Relaxed crystal structures

Cs3AuPb4 (Pmmn), relaxed in r2SCAN+rVV10:
{"group": "Pmmn", "origin": 2, "cell": {"a": 7.357, "b": 13.789, "c": 6.876}, "sites": [["Cs", "2a", 0.25, 0.25, 0.0477], ["Cs", "4e", 0.25, 0.0036, 0.6734], ["Au", "2b", 0.25, 0.75, 0.8162], ["Pb", "4e", 0.25, 0.633, 0.1677], ["Pb", "4f", 0.5284, 0.25, 0.5344]]}

Rb3CuPb4 (Pmmn), relaxed in r2SCAN+rVV10:
{"group": "Pmmn", "origin": 2, "cell": {"a": 7.156, "b": 13.229, "c": 6.575}, "sites": [["Rb", "2a", 0.25, 0.25, 0.0404], ["Rb", "4e", 0.25, 0.0052, 0.666], ["Cu", "2b", 0.25, 0.75, 0.816], ["Pb", "4e", 0.25, 0.6303, 0.1565], ["Pb", "4f", 0.5262, 0.25, 0.5235]]}

Cs3AuPb4 (P-4m2), relaxed in r2SCAN+rVV10:
{"group": "P-4m2", "cell": {"a": 7.198, "c": 6.875}, "sites": [["Cs", "2g", 0, 0.5, 0.1425], ["Cs", "1c", 0.5, 0.5, 0.5], ["Au", "1a", 0, 0, 0], ["Pb", "4j", 0.2264, 0, 0.35]]}

K3AuPb4 (Pmmn), relaxed in r2SCAN+rVV10:
{"group": "Pmmn", "origin": 2, "cell": {"a": 6.914, "b": 12.498, "c": 6.792}, "sites": [["K", "2a", 0.25, 0.25, 0.0571], ["K", "4e", 0.25, 1.0001, 0.6727], ["Au", "2b", 0.25, 0.75, 0.8176], ["Pb", "4e", 0.25, 0.6191, 0.1669], ["Pb", "4f", 0.512, 0.25, 0.5351]]}

Fr3AuPb4 (P-4m2), relaxed in r2SCAN+rVV10:
{"group": "P-4m2", "cell": {"a": 7.303, "c": 6.914}, "sites": [["Fr", "2g", 0, 0.5, 0.1422], ["Fr", "1c", 0.5, 0.5, 0.5], ["Au", "1a", 0, 0, 0], ["Pb", "4j", 0.2226, 0, 0.3499]]}

Na3AuPb4 (P-42m), relaxed in r2SCAN+rVV10:
{"group": "P-42m", "cell": {"a": 6.392, "c": 6.727}, "sites": [["Na", "2e", 0.5, 0, 0], ["Na", "1b", 0.5, 0.5, 0.5], ["Au", "1a", 0, 0, 0], ["Pb", "4n", 0.1787, 0.1787, 0.3497]]}

Na3AuPb4 (Pmmn), relaxed in r2SCAN+rVV10:
{"group": "Pmmn", "origin": 2, "cell": {"a": 6.435, "b": 11.005, "c": 6.674}, "sites": [["Na", "2a", 0.25, 0.25, 0.0547], ["Na", "4e", 0.25, 0.9982, 0.6668], ["Au", "2b", 0.25, 0.75, 0.8307], ["Pb", "4e", 0.25, 0.5934, 0.1658], ["Pb", "4f", 0.4964, 0.25, 0.5289]]}
